Relaxed structures: P-3m1 MgCl2(0001) on P-3m1 MgO2H2(0001)

3 cells of MgCl2(0001) on 4 of MgO2H2(0001), with [01-10] along [11-20]; the film is strained by −0.3% and −0.3% in the plane and +0.1% along its normal. The learned potential PET-MAD placed the film on the substrate, for up to three pairs of terminations. DFT then relaxed up to 6 Å on each side of the interface, with the rest of the substrate held and the rest of the film rigid, and the same atoms of each slab alone.

The interface (24 Cl, 32 H, 28 Mg and 32 O atoms), relaxed in r2SCAN+rVV10:
116
Lattice="6.2395 0 0 -3.1197 5.4035 0 0 0 53.76" pbc="T T F"
H 1.571 0.891 6.693
H 4.691 0.891 6.693
H 0.011 3.593 6.693
H 3.131 3.593 6.693
O 1.565 0.896 7.648
O 4.685 0.896 7.648
O 0.005 3.598 7.648
O 3.125 3.598 7.648
Mg -1.555 2.698 8.672
Mg 1.565 2.698 8.672
Mg -3.115 5.399 8.672
Mg 0.005 5.399 8.672
O 0.007 1.796 9.718
O 3.126 1.796 9.718
O -1.553 4.498 9.718
O 1.567 4.498 9.718
H 0.002 1.798 10.677
H 3.122 1.798 10.677
H -1.558 4.5 10.677
H 1.562 4.5 10.677
H 1.56 0.901 11.298
H 4.68 0.901 11.298
H 0 3.602 11.298
H 3.12 3.602 11.298
O 1.56 0.901 12.263
O 4.68 0.901 12.263
O 0 3.602 12.263
O 3.12 3.602 12.263
Mg 0 0 13.3
Mg 3.12 0 13.3
Mg -1.56 2.702 13.3
Mg 1.56 2.702 13.3
O 0 1.801 14.338
O 3.12 1.801 14.338
O -1.56 4.503 14.338
O 1.56 4.503 14.338
H 0 1.801 15.303
H 3.12 1.801 15.303
H -1.56 4.503 15.303
H 1.56 4.503 15.303
H 1.56 0.901 15.872
H 4.68 0.901 15.872
H 0 3.602 15.872
H 3.12 3.602 15.872
O 1.56 0.901 16.836
O 4.68 0.901 16.836
O 0 3.602 16.836
O 3.12 3.602 16.836
Mg 0 0 17.874
Mg 3.12 0 17.874
Mg -1.56 2.702 17.874
Mg 1.56 2.702 17.874
O 0 1.801 18.912
O 3.12 1.801 18.912
O -1.56 4.503 18.912
O 1.56 4.503 18.912
H -0.002 1.798 19.873
H 3.117 1.805 19.873
H -1.557 4.501 19.873
H 1.559 4.506 19.873
H 1.56 0.907 20.492
H 4.675 0.903 20.493
H 0.009 3.595 20.492
H 3.112 3.603 20.492
O 1.56 0.904 21.453
O 4.679 0.901 21.454
O 0.002 3.6 21.453
O 3.116 3.601 21.453
Mg 0 0 22.494
Mg 3.119 0 22.494
Mg -1.56 2.702 22.494
Mg 1.559 2.702 22.502
O -0.001 1.8 23.531
O 3.12 1.801 23.53
O -1.559 4.503 23.508
O 1.56 4.504 23.531
H -0.004 1.794 24.486
H 3.123 1.806 24.486
H -1.561 4.503 24.462
H 1.551 4.508 24.486
Cl 4.638 0.931 26.847
Cl 1.518 2.732 26.848
Cl -1.602 4.534 26.881
Mg 2.561 0.937 28.236
Mg -0.558 2.727 28.235
Mg 2.551 4.533 28.236
Cl 0.477 0.932 29.61
Cl 3.597 2.731 29.61
Cl 0.479 4.533 29.61
Cl 4.636 0.932 32.697
Cl 1.516 2.733 32.697
Cl -1.604 4.534 32.697
Mg 2.556 0.932 34.067
Mg -0.563 2.733 34.067
Mg 2.556 4.535 34.067
Cl 0.476 0.932 35.438
Cl 3.596 2.733 35.438
Cl 0.476 4.534 35.438
Cl 4.636 0.932 38.546
Cl 1.516 2.733 38.546
Cl -1.604 4.534 38.546
Mg 2.556 0.932 39.917
Mg -0.563 2.733 39.917
Mg 2.556 4.535 39.917
Cl 0.476 0.932 41.287
Cl 3.596 2.733 41.287
Cl 0.476 4.534 41.287
Cl 4.635 0.934 44.357
Cl 1.516 2.735 44.357
Cl -1.604 4.536 44.357
Mg 2.554 0.935 45.725
Mg -0.565 2.736 45.725
Mg 2.554 4.537 45.725
Cl 0.476 0.933 47.103
Cl 3.595 2.735 47.103
Cl 0.475 4.536 47.103

The strained slab of P-3m1 MgCl2(0001) alone (24 Cl and 12 Mg atoms), relaxed in r2SCAN+rVV10:
36
Lattice="6.2395 0 0 -3.1197 5.4035 0 0 0 33.6" pbc="T T F"
Cl 4.635 0.936 6.68
Cl 1.514 2.737 6.682
Cl -1.604 4.539 6.681
Mg 2.554 0.938 8.062
Mg -0.567 2.74 8.063
Mg 2.555 4.541 8.06
Cl 0.476 0.939 9.431
Cl 3.595 2.739 9.432
Cl 0.476 4.539 9.43
Cl 4.641 0.933 12.513
Cl 1.521 2.734 12.513
Cl -1.599 4.535 12.513
Mg 2.561 0.933 13.883
Mg -0.558 2.735 13.883
Mg 2.561 4.536 13.883
Cl 0.481 0.933 15.254
Cl 3.6 2.734 15.254
Cl 0.481 4.535 15.254
Cl 4.641 0.933 18.363
Cl 1.521 2.734 18.363
Cl -1.599 4.535 18.363
Mg 2.561 0.933 19.733
Mg -0.558 2.735 19.733
Mg 2.561 4.536 19.733
Cl 0.481 0.933 21.104
Cl 3.6 2.734 21.104
Cl 0.481 4.535 21.104
Cl 4.64 0.935 24.173
Cl 1.52 2.736 24.173
Cl -1.599 4.537 24.173
Mg 2.559 0.936 25.541
Mg -0.561 2.737 25.541
Mg 2.559 4.538 25.541
Cl 0.48 0.935 26.92
Cl 3.6 2.736 26.92
Cl 0.48 4.537 26.92
